Relaxed surfaces of CrVO4 (Cmcm)

Miller indices refer to the conventional cell with roughly a = 5.6 Å, b = 8.2 Å, c = 6.0 Å. A slab's termination, or an adsorbate's site, needn't be the most stable one. Unless it was free, the lattice is the bulk crystal's, which may come from another functional.

A (112) slab with O added as an adsorbate (Cr6O25V6, net moment 2 μB), relaxed in r2SCAN with the first 19 atoms held:
37
Lattice="4.9724 0 0 -1.2633 10.9991 0 0 0 21.0568" pbc="T T F"
O 0.058 1.547 5.35
O 3.08 3.877 5.951
V 4.498 2.982 6.232
O 3.421 6.637 6.17
O -0.61 9.352 6.341
O 0.645 4.153 6.665
Cr 4.893 0.172 6.751
Cr 2.109 5.398 6.788
V -0.655 7.781 7.062
O 2.099 10.26 7.425
O 0.974 7.021 7.457
O 4.168 1.885 7.584
O 0.894 0.094 8.434
O 3.452 7.918 8.483
O 2.487 5.289 8.687
O 1.588 2.69 8.839
V 1.264 10.459 8.855
Cr 0 1.629 9.278
Cr 1.855 7.129 9.278
O 3.363 0.588 9.709
V 2.454 3.806 9.68
O 1.218 8.927 9.79
O 4.054 3.204 10.047
O 0.253 6.336 9.976
O 2.731 7.133 11.046
O 0.518 1.557 11.173
O 1.667 4.048 11.177
V -0.599 6.538 11.387
O 3.32 9.762 11.416
Cr 1.726 8.83 11.646
Cr 0.169 3.332 11.873
O 4.27 4.892 12.05
V -0.719 10.958 12.21
O 0.289 7.609 12.298
O 0.888 10.311 12.331
O 0.474 2.972 13.333
O 4.941 0.255 13.654

A (112) slab with O added as an adsorbate (Cr6O25V6, net moment 2 μB), relaxed in r2SCAN with the first 19 atoms held:
37
Lattice="4.9724 0 0 -1.2633 10.9991 0 0 0 21.0568" pbc="T T F"
O 0.058 1.547 5.35
O 3.08 3.877 5.951
V 4.498 2.982 6.232
O 3.421 6.637 6.17
O -0.61 9.352 6.341
O 0.645 4.153 6.665
Cr 4.893 0.172 6.751
Cr 2.109 5.398 6.788
V -0.655 7.781 7.062
O 2.099 10.26 7.425
O 0.974 7.021 7.457
O 4.168 1.885 7.584
O 0.894 0.094 8.434
O 3.452 7.918 8.483
O 2.487 5.289 8.687
O 1.588 2.69 8.839
V 1.264 10.459 8.855
Cr 0 1.629 9.278
Cr 1.855 7.129 9.278
O 3.408 0.575 9.735
V 2.446 3.799 9.69
O 1.227 8.959 9.755
O 4.085 3.174 10.134
O 0.22 6.334 10.07
O 0.841 1.387 10.979
O 1.609 4.006 11.13
O 2.703 7.261 11.143
V -0.626 6.493 11.48
Cr 0.089 3.106 11.784
O 3.075 10.1 11.799
O 4.331 4.919 12.212
Cr 1.769 8.769 12.239
V 0.515 0.237 12.276
O 0.274 7.686 12.317
O 0.673 10.28 12.609
O -0.034 1.571 13.215
O 2.394 8.397 13.59

A (112) slab with O added as an adsorbate (Cr6O25V6, net moment 2 μB), relaxed in HSE06+D4 with the first 19 atoms held:
37
Lattice="4.9724 0 0 -1.2633 10.9991 0 0 0 21.0568" pbc="T T F"
O 0.058 1.547 5.35
O 3.08 3.877 5.951
V 4.498 2.982 6.232
O 3.421 6.637 6.17
O -0.61 9.352 6.341
O 0.645 4.153 6.665
Cr 4.893 0.172 6.751
Cr 2.109 5.398 6.788
V -0.655 7.781 7.062
O 2.099 10.26 7.425
O 0.974 7.021 7.457
O 4.168 1.885 7.584
O 0.894 0.094 8.434
O 3.452 7.918 8.483
O 2.487 5.289 8.687
O 1.588 2.69 8.839
V 1.264 10.459 8.855
Cr 0 1.629 9.278
Cr 1.855 7.129 9.278
O 3.347 0.578 9.693
V 2.437 3.807 9.66
O 1.232 8.941 9.775
O 0.24 6.355 9.968
O 4.017 3.195 10.051
O 2.738 7.158 11.035
O 1.646 4.053 11.133
O 0.516 1.573 11.161
V -0.601 6.56 11.362
O 3.327 9.793 11.415
Cr 1.738 8.85 11.635
Cr 0.138 3.346 11.817
O 4.271 4.921 11.995
V -0.709 10.975 12.193
O 0.281 7.612 12.267
O 0.882 10.338 12.293
O 0.393 3.011 13.272
O -0.001 0.275 13.627
